Relaxed structures from a DFT study of one Na atom on free-standing monolayer 1H-MoS2 with a 21.8° tilt boundary of pentagons and heptagons, with Mo-Mo bonds

They can include metastable forms and reference structures, such as a clean host or a free molecule. Learned potentials proposed many of the starting structures, and made any amorphous part.

A slab (Mo40NaS80, net moment 1 μB), relaxed in r2SCAN+rVV10:
121
Lattice="16.932 0 0 0 20.971 0 0 0 17" pbc="T T F"
S 3.617 1.441 6.249
S 12.134 1.438 6.249
S 2.391 7.426 6.244
S 10.835 7.427 6.245
S 4.822 9.437 6.199
S 13.26 9.448 6.165
S 4.821 11.535 6.199
S 13.26 11.522 6.165
S 2.391 13.545 6.243
S 10.834 13.543 6.244
S 3.617 19.53 6.248
S 12.134 19.532 6.249
S 6.57 0 6.347
S 0.534 2.327 6.263
S 9.019 2.27 6.277
S 6.098 3.291 6.32
S 14.557 3.357 6.307
S 2.995 4.418 6.298
S 11.455 4.422 6.302
S 8.439 5.462 6.288
S 16.91 5.493 6.282
S 5.454 6.453 6.283
S 13.915 6.52 6.293
S 7.869 8.703 6.325
S 16.346 8.697 6.306
S 1.89 10.485 6.271
S 10.353 10.485 6.26
S 7.868 12.266 6.326
S 16.346 12.274 6.305
S 5.453 14.518 6.283
S 13.915 14.45 6.293
S 8.439 15.508 6.288
S 16.909 15.478 6.282
S 11.455 16.548 6.302
S 2.994 16.553 6.298
S 14.557 17.613 6.307
S 6.098 17.679 6.32
S 0.534 18.644 6.263
S 9.018 18.701 6.277
S 15.11 0 6.377
Mo 1.881 1.177 7.842
Mo 15.722 1.898 7.847
Mo 12.741 3.114 7.85
Mo 1.161 4.112 7.845
Mo 9.625 4.08 7.848
Mo 6.665 5.07 7.846
Mo 15.128 5.128 7.842
Mo 3.618 6.12 7.842
Mo 12.074 6.141 7.841
Mo 0.603 7.22 7.838
Mo 9.056 7.202 7.84
Mo 6.077 8.183 7.838
Mo 14.581 8.264 7.836
Mo 3.001 9.069 7.836
Mo 11.454 9.075 7.836
Mo 0.106 10.485 7.834
Mo 8.611 10.484 7.837
Mo 3 11.902 7.835
Mo 11.454 11.896 7.836
Mo 14.58 12.707 7.836
Mo 6.076 12.789 7.838
Mo 0.602 13.751 7.837
Mo 9.055 13.768 7.84
Mo 12.073 14.829 7.841
Mo 3.617 14.851 7.842
Mo 15.128 15.842 7.842
Mo 6.664 15.901 7.846
Mo 1.16 16.859 7.845
Mo 9.624 16.89 7.848
Mo 12.741 17.857 7.85
Mo 15.721 19.073 7.847
Mo 1.881 19.794 7.842
Mo 4.658 0 7.859
Mo 13.174 0 7.864
Mo 10.42 1.159 7.858
Mo 7.254 1.812 7.855
Mo 4.262 3.092 7.851
Mo 4.261 17.879 7.851
Mo 7.253 19.159 7.854
Mo 10.42 19.811 7.858
S 15.13 0 9.34
S 6.575 0 9.366
S 0.529 2.345 9.431
S 9.018 2.279 9.43
S 6.099 3.3 9.382
S 14.557 3.365 9.386
S 2.994 4.429 9.394
S 11.457 4.431 9.39
S 8.44 5.47 9.401
S 16.908 5.504 9.399
S 5.454 6.46 9.4
S 13.916 6.526 9.385
S 2.389 7.433 9.432
S 10.836 7.433 9.433
S 7.869 8.707 9.351
S 16.346 8.701 9.365
S 1.888 10.485 9.397
S 10.353 10.485 9.412
S 7.867 12.263 9.35
S 16.345 12.27 9.364
S 2.388 13.538 9.432
S 10.836 13.538 9.433
S 13.915 14.444 9.385
S 5.453 14.511 9.4
S 8.439 15.5 9.401
S 16.907 15.467 9.399
S 2.993 16.542 9.394
S 11.456 16.539 9.39
S 14.556 17.605 9.386
S 6.098 17.671 9.381
S 0.528 18.625 9.43
S 9.017 18.691 9.43
S 3.614 1.446 9.457
S 12.133 1.448 9.466
S 4.82 9.437 9.474
S 13.261 9.449 9.506
S 4.819 11.535 9.474
S 13.261 11.522 9.506
S 3.613 19.524 9.457
S 12.132 19.522 9.465
Na 1.109 -0.001 10.835

A slab (Mo40NaS80, net moment 1 μB), relaxed in r2SCAN+rVV10:
121
Lattice="16.932 0 0 0 20.971 0 0 0 17" pbc="T T F"
S 4.815 9.432 5.924
S 13.269 9.447 5.893
S 4.819 11.531 5.926
S 13.271 11.52 5.896
S 3.637 1.441 5.95
S 12.113 1.444 5.956
S 0.543 2.299 5.992
S 9.017 2.287 5.99
S 6.102 3.302 6.03
S 14.566 3.338 6.03
S 2.993 4.416 6.017
S 11.463 4.429 6.019
S 8.442 5.476 6.004
S 16.915 5.48 6.005
S 5.452 6.455 6.002
S 13.926 6.511 6.018
S 2.388 7.423 5.968
S 10.841 7.432 5.968
S 7.866 8.711 6.048
S 16.351 8.692 6.035
S 1.888 10.485 6
S 10.359 10.488 5.986
S 7.87 12.266 6.048
S 16.353 12.279 6.038
S 2.388 13.546 5.974
S 10.844 13.543 5.971
S 5.451 14.512 6.007
S 13.929 14.461 6.024
S 8.44 15.499 6.006
S 16.916 15.491 6.015
S 11.46 16.546 6.025
S 2.992 16.554 6.023
S 14.565 17.638 6.042
S 6.1 17.669 6.033
S 0.55 18.675 6.001
S 9.014 18.687 5.993
S 3.637 19.533 5.953
S 12.107 19.528 5.96
S 6.585 0 6.056
S 15.066 0.007 6.075
Mo 4.677 0.001 7.567
Mo 13.142 0 7.57
Mo 1.939 1.169 7.566
Mo 10.408 1.168 7.566
Mo 7.253 1.82 7.564
Mo 15.719 1.866 7.569
Mo 4.27 3.092 7.564
Mo 12.74 3.11 7.565
Mo 1.163 4.095 7.567
Mo 9.63 4.096 7.563
Mo 6.668 5.075 7.562
Mo 15.139 5.111 7.565
Mo 3.617 6.117 7.563
Mo 12.082 6.14 7.562
Mo 0.604 7.209 7.564
Mo 9.056 7.21 7.561
Mo 6.074 8.181 7.561
Mo 14.587 8.255 7.562
Mo 2.997 9.066 7.563
Mo 11.46 9.076 7.561
Mo 0.108 10.486 7.565
Mo 8.614 10.49 7.561
Mo 2.999 11.901 7.565
Mo 11.463 11.897 7.562
Mo 14.588 12.713 7.567
Mo 6.077 12.782 7.563
Mo 0.605 13.76 7.572
Mo 9.057 13.766 7.563
Mo 12.082 14.834 7.566
Mo 3.617 14.852 7.568
Mo 6.666 15.895 7.564
Mo 15.14 15.856 7.574
Mo 1.165 16.873 7.576
Mo 9.625 16.878 7.567
Mo 4.268 17.878 7.567
Mo 12.731 17.868 7.572
Mo 15.721 19.127 7.565
Mo 7.249 19.152 7.567
Mo 1.945 19.81 7.571
Mo 10.404 19.806 7.571
S 6.587 0.002 9.076
S 15.065 0.018 9.063
S 0.547 2.302 9.143
S 9.016 2.291 9.138
S 6.103 3.304 9.097
S 14.563 3.344 9.101
S 2.996 4.418 9.111
S 11.461 4.433 9.107
S 8.442 5.477 9.12
S 16.915 5.483 9.125
S 5.454 6.457 9.121
S 13.924 6.513 9.107
S 7.867 8.711 9.073
S 16.35 8.692 9.092
S 1.889 10.483 9.127
S 10.358 10.486 9.136
S 7.87 12.264 9.075
S 16.351 12.273 9.096
S 5.455 14.509 9.122
S 13.923 14.453 9.113
S 8.439 15.495 9.123
S 16.916 15.483 9.133
S 3.001 16.55 9.117
S 11.454 16.54 9.11
S 14.555 17.631 9.101
S 6.101 17.666 9.099
S 0.557 18.678 9.148
S 9.01 18.682 9.142
S 3.639 1.444 9.179
S 12.108 1.45 9.177
S 2.39 7.424 9.157
S 10.84 7.433 9.153
S 4.816 9.431 9.2
S 13.267 9.444 9.232
S 4.822 11.529 9.2
S 13.268 11.517 9.23
S 2.393 13.541 9.162
S 10.841 13.54 9.156
S 3.646 19.533 9.183
S 12.104 19.531 9.186
Na 15.594 19.244 11.107

A slab (Mo40NaS80, net moment 1 μB), relaxed in r2SCAN+rVV10:
121
Lattice="16.932 0 0 0 20.971 0 0 0 17" pbc="T T F"
S 4.818 9.434 5.927
S 13.262 9.445 5.895
S 4.818 11.532 5.931
S 13.264 11.519 5.9
S 3.619 1.442 5.966
S 12.138 1.441 5.963
S 0.538 2.323 5.982
S 9.025 2.278 5.996
S 6.103 3.293 6.035
S 14.564 3.363 6.027
S 2.995 4.415 6.019
S 11.461 4.428 6.025
S 8.44 5.47 6.008
S 16.915 5.488 6.011
S 5.452 6.454 6.006
S 13.92 6.521 6.02
S 2.391 7.425 5.971
S 10.836 7.43 5.972
S 16.35 8.696 6.039
S 1.89 10.486 6.004
S 10.353 10.487 5.99
S 16.352 12.276 6.044
S 2.389 13.545 5.978
S 10.836 13.543 5.975
S 13.921 14.448 6.027
S 5.448 14.515 6.012
S 8.434 15.503 6.012
S 16.914 15.483 6.023
S 11.455 16.545 6.031
S 2.99 16.556 6.029
S 14.559 17.608 6.04
S 6.095 17.679 6.039
S 0.54 18.651 5.994
S 9.019 18.695 6
S 3.612 19.532 5.971
S 12.13 19.529 5.967
S 6.574 0 6.059
S 15.124 0.003 6.104
S 7.866 8.708 6.052
S 7.866 12.266 6.053
Mo 4.664 0.001 7.572
Mo 13.171 -0.001 7.575
Mo 1.883 1.17 7.57
Mo 10.426 1.166 7.571
Mo 7.254 1.812 7.569
Mo 15.735 1.914 7.572
Mo 4.269 3.086 7.567
Mo 12.748 3.116 7.569
Mo 1.162 4.094 7.57
Mo 9.628 4.091 7.567
Mo 6.664 5.071 7.566
Mo 15.133 5.128 7.569
Mo 3.618 6.117 7.566
Mo 12.078 6.143 7.566
Mo 0.609 7.214 7.568
Mo 9.053 7.205 7.565
Mo 6.075 8.181 7.565
Mo 14.583 8.261 7.567
Mo 3 9.067 7.567
Mo 11.454 9.076 7.565
Mo 0.11 10.485 7.569
Mo 8.61 10.488 7.565
Mo 3.001 11.901 7.57
Mo 11.456 11.896 7.567
Mo 14.583 12.705 7.571
Mo 6.074 12.786 7.567
Mo 0.607 13.754 7.577
Mo 9.051 13.767 7.568
Mo 12.076 14.83 7.571
Mo 3.615 14.852 7.573
Mo 15.133 15.837 7.579
Mo 6.659 15.901 7.57
Mo 1.159 16.874 7.583
Mo 9.621 16.882 7.572
Mo 4.263 17.887 7.573
Mo 12.736 17.859 7.577
Mo 15.731 19.073 7.572
Mo 7.248 19.16 7.572
Mo 1.883 19.814 7.578
Mo 10.42 19.807 7.577
S 15.122 0.015 9.047
S 6.577 0.002 9.082
S 9.023 2.282 9.141
S 6.103 3.296 9.099
S 14.562 3.369 9.112
S 2.998 4.417 9.116
S 11.46 4.431 9.11
S 8.439 5.472 9.123
S 16.915 5.491 9.126
S 5.453 6.455 9.124
S 13.918 6.523 9.114
S 7.866 8.708 9.078
S 16.349 8.695 9.096
S 1.891 10.482 9.132
S 10.352 10.485 9.141
S 7.867 12.264 9.08
S 16.349 12.268 9.1
S 13.915 14.44 9.119
S 5.452 14.512 9.128
S 8.433 15.499 9.127
S 16.914 15.474 9.136
S 11.449 16.539 9.114
S 2.999 16.552 9.124
S 14.547 17.6 9.113
S 6.097 17.676 9.103
S 9.015 18.689 9.146
S 3.62 1.446 9.172
S 12.133 1.448 9.18
S 0.541 2.327 9.159
S 2.393 7.425 9.162
S 10.835 7.431 9.158
S 4.819 9.432 9.204
S 13.26 9.442 9.238
S 4.822 11.53 9.205
S 13.261 11.515 9.237
S 2.394 13.54 9.168
S 10.834 13.539 9.161
S 0.547 18.655 9.168
S 3.623 19.534 9.175
S 12.127 19.532 9.189
Na 15.534 19.255 11.105

A slab (Mo40NaS80, net moment 1 μB), relaxed in r2SCAN+rVV10:
121
Lattice="16.932 0 0 0 20.971 0 0 0 17" pbc="T T F"
S 3.634 1.44 6.219
S 12.095 1.44 6.222
S 2.38 7.424 6.226
S 10.835 7.428 6.228
S 4.81 9.437 6.181
S 13.262 9.448 6.15
S 10.351 10.485 6.242
S 4.808 11.535 6.181
S 13.261 11.523 6.15
S 2.38 13.547 6.226
S 10.834 13.542 6.228
S 3.634 19.531 6.218
S 12.095 19.53 6.222
S 6.574 0 6.327
S 15.037 0 6.324
S 0.536 2.29 6.254
S 9.002 2.286 6.257
S 6.09 3.306 6.297
S 14.556 3.32 6.295
S 2.987 4.418 6.28
S 11.452 4.424 6.282
S 8.433 5.474 6.266
S 16.909 5.473 6.265
S 5.445 6.46 6.264
S 13.92 6.501 6.278
S 7.862 8.707 6.306
S 16.342 8.69 6.289
S 1.878 10.485 6.254
S 7.86 12.262 6.306
S 16.342 12.281 6.289
S 5.444 14.512 6.264
S 13.919 14.469 6.278
S 8.433 15.496 6.266
S 16.908 15.498 6.264
S 11.452 16.546 6.282
S 2.987 16.553 6.28
S 6.09 17.665 6.297
S 14.556 17.65 6.295
S 0.535 18.681 6.254
S 9.002 18.684 6.257
Mo 4.667 0 7.84
Mo 13.131 0 7.838
Mo 1.931 1.171 7.822
Mo 10.395 1.166 7.834
Mo 7.239 1.824 7.833
Mo 15.701 1.83 7.827
Mo 4.258 3.099 7.833
Mo 12.727 3.103 7.829
Mo 1.161 4.098 7.829
Mo 9.619 4.095 7.827
Mo 6.659 5.08 7.826
Mo 15.132 5.098 7.824
Mo 3.61 6.121 7.825
Mo 12.074 6.136 7.822
Mo 0.594 7.208 7.821
Mo 9.049 7.208 7.821
Mo 6.069 8.189 7.82
Mo 14.58 8.251 7.818
Mo 2.989 9.069 7.818
Mo 11.454 9.075 7.818
Mo 0.097 10.485 7.817
Mo 8.606 10.484 7.818
Mo 2.988 11.903 7.818
Mo 11.454 11.895 7.818
Mo 14.579 12.719 7.818
Mo 6.067 12.784 7.82
Mo 0.593 13.763 7.821
Mo 9.049 13.761 7.821
Mo 3.609 14.85 7.824
Mo 12.074 14.834 7.822
Mo 6.659 15.891 7.826
Mo 15.132 15.872 7.824
Mo 1.16 16.873 7.829
Mo 9.619 16.875 7.827
Mo 4.258 17.872 7.833
Mo 12.727 17.867 7.829
Mo 7.239 19.147 7.833
Mo 15.701 19.141 7.827
Mo 1.931 19.8 7.822
Mo 10.395 19.804 7.834
S 6.581 0 9.344
S 15.048 0 9.344
S 7.862 8.71 9.333
S 16.341 8.694 9.347
S 7.86 12.259 9.332
S 16.341 12.277 9.347
S 3.634 1.447 9.448
S 12.094 1.446 9.446
S 0.529 2.303 9.405
S 9.003 2.293 9.405
S 6.094 3.313 9.364
S 14.555 3.326 9.359
S 2.988 4.43 9.376
S 11.452 4.431 9.369
S 8.434 5.48 9.383
S 16.905 5.484 9.383
S 5.446 6.466 9.382
S 13.919 6.506 9.364
S 2.379 7.431 9.415
S 10.836 7.432 9.412
S 1.877 10.485 9.381
S 10.351 10.485 9.393
S 2.378 13.541 9.415
S 10.835 13.538 9.412
S 5.445 14.506 9.382
S 13.919 14.464 9.364
S 8.434 15.49 9.382
S 16.905 15.486 9.383
S 2.987 16.541 9.376
S 11.452 16.539 9.369
S 14.554 17.645 9.359
S 6.093 17.657 9.364
S 0.529 18.668 9.404
S 9.003 18.677 9.405
S 3.633 19.523 9.448
S 12.094 19.524 9.446
S 4.808 9.438 9.457
S 13.261 9.448 9.485
S 4.807 11.535 9.457
S 13.261 11.522 9.485
Na 1.323 0 10.85
